Relaxed structures from a DFT study of interstitial O in amorphous In-Ga-Zn oxide (In:Ga:Zn = 1:1:4)

They can include metastable forms and reference structures, such as a clean host or a free molecule. Learned potentials proposed many of the starting structures, and made any amorphous part.

A periodic cell (Ga12In12O85Zn48, charge -2), relaxed in HSE06:
157
Lattice="12.551 0 0 0 12.551 0 0 0 12.551" pbc="T T T"
O 6.993 9.21 0.068
O 0.553 8.859 0.162
O 0.769 4.553 0.31
O 10.581 6.165 0.455
In 7.012 5.915 0.646
In 0.277 6.71 0.62
O 8.636 11.953 0.562
O 10.359 2.877 0.725
O 5.558 11.899 0.686
Zn 2.161 3.257 0.847
Zn 3.897 5.781 0.819
O 5.591 2.292 0.906
O 12.248 11.689 0.938
Zn 3.616 12.314 0.874
Zn 9.32 1.252 1.082
Zn 2.314 9.086 1.201
O 9.963 9.723 1.421
Zn 0.988 0.435 1.539
O 2.718 1.466 1.48
O 8.016 4.321 1.486
Zn 11.992 9.869 1.517
Zn 9.971 4.608 1.604
O 2.167 7.109 1.637
Zn 9.967 7.77 1.591
O 5.4 6.465 1.845
O 8.138 7.253 1.927
O 2.618 10.924 1.916
Ga 6.963 2.929 2.018
O 3.215 4.351 2.009
Zn 6.948 8.85 2.101
O 11.839 7.79 2.242
Ga 9.135 11.155 2.185
O 7.793 1.321 2.392
Zn 6.442 12.363 2.394
In 4.182 2.463 2.682
O 10.011 0.017 2.931
O 7.505 10.692 2.977
Zn 2.442 5.816 3.089
O 4.865 0.455 3.264
O 5.905 3.4 3.435
O 0.868 0.567 3.512
O 10.233 5.152 3.502
Zn 8.511 6.264 3.623
O 5.757 8.47 3.605
Ga 5.455 6.622 3.684
O 12.536 10.539 3.797
In 1.996 11.139 3.827
Zn 11.675 12.367 3.847
In 11.616 6.901 4.051
Zn 8.853 0.902 4.276
O 0.917 5.945 4.415
O 9.705 7.59 4.413
O 3.224 2.801 4.484
O 3.827 6.16 4.5
O 6.921 5.971 4.594
Zn 4.491 9.347 4.626
O 2.642 9.284 4.666
Zn 1.882 1.568 4.823
Ga 4.702 0.166 5.042
Zn 9.799 3.882 4.975
Zn 7.17 10.587 4.976
O 8.435 2.557 5.085
Zn 6.493 2.82 5.165
O 2.893 12.348 5.322
O 11.679 3.274 5.358
Zn 3.825 4.368 5.414
Zn 2.029 7.614 5.383
O 5.274 10.96 5.403
Ga 12.174 9.955 5.502
O 10.351 10.147 5.529
O 10.933 0.452 5.588
O 12.507 8.152 5.605
O 8.189 12.12 5.623
Ga 9.33 8.665 5.794
In 0.421 4.688 5.997
O 5.695 1.277 6.061
O 7.576 9.055 6.129
Ga 11.841 1.756 6.412
Zn 7.146 5.365 6.405
O 5.564 4.144 6.478
Zn 9.857 11.704 6.57
O 1.101 1.467 6.669
O 2.248 4.187 6.722
O 9.041 4.617 6.732
O 0.427 10.928 6.859
Zn 7.214 0.529 7.001
Zn 1.901 12.18 7.059
O 2.075 7.292 7.325
Zn 4.707 10.705 7.312
O 9.829 7.941 7.369
O 5.017 8.785 7.362
O 11.954 5.773 7.478
Zn 0.091 7.669 7.523
Zn 9.871 6.063 7.647
Ga 6.769 8.249 7.623
Zn 9.301 3.038 7.913
O 11.159 2.318 8.025
O 7.221 6.506 7.98
Zn 2.024 2.664 8.094
O 6.107 11.873 8.128
Ga 4.904 3.914 8.193
Zn 2.263 5.558 8.152
O 3.328 11.745 8.332
O 8.343 1.322 8.388
O 3.912 2.389 8.449
O 10.182 11.082 8.421
Zn 3.742 7.831 8.453
Zn 12.207 10.833 8.634
O 4.108 5.545 8.65
Zn 4.69 0.661 8.883
O 11.978 8.826 8.911
In 9.811 9.047 9.08
O 7.511 9.176 9.12
O 1.243 4.454 9.352
Zn 9.375 0.003 9.531
O 1.146 1.554 9.513
Ga 6.682 10.827 9.506
O 6.077 3.955 9.634
Zn 7.71 5.404 9.613
O 10.107 6.284 9.598
Ga 11.898 1.914 9.668
O 8.776 3.787 9.684
In 11.906 5.295 9.668
Zn 7.37 2.343 9.824
O 2.517 8.838 9.754
O 5.183 7.649 10.159
In 2.987 10.84 10.309
O 0.659 10.95 10.33
O 10.985 0.541 10.459
O 5.744 1.281 10.491
Zn 4.887 5.752 10.452
O 5.16 10.678 10.459
O 11.44 3.443 10.646
In 0.571 8.754 10.647
O 7.98 11.564 10.566
Zn 6.876 8.174 10.884
O 0.278 6.669 10.995
Ga 2.045 1.483 11.129
Zn 1.864 4.893 11.132
O 9.762 8.884 11.109
Zn 3.58 7.991 11.239
Zn 9.574 3.129 11.35
O 7.79 6.481 11.309
Zn 9.752 6.907 11.402
O 3.032 0.002 11.475
O 2.974 3.061 11.5
In 5.085 2.98 11.564
O 3.186 6.166 11.597
Zn 12.228 12.116 11.646
O 8.151 1.906 11.755
In 6.93 0.271 11.979
O 5.475 4.923 12.134
Zn 8.781 10.186 12.139
O 0.584 1.466 12.288
O 3.503 9.563 12.282
Zn 5.322 10.156 12.357
Zn 12.101 3.099 12.517
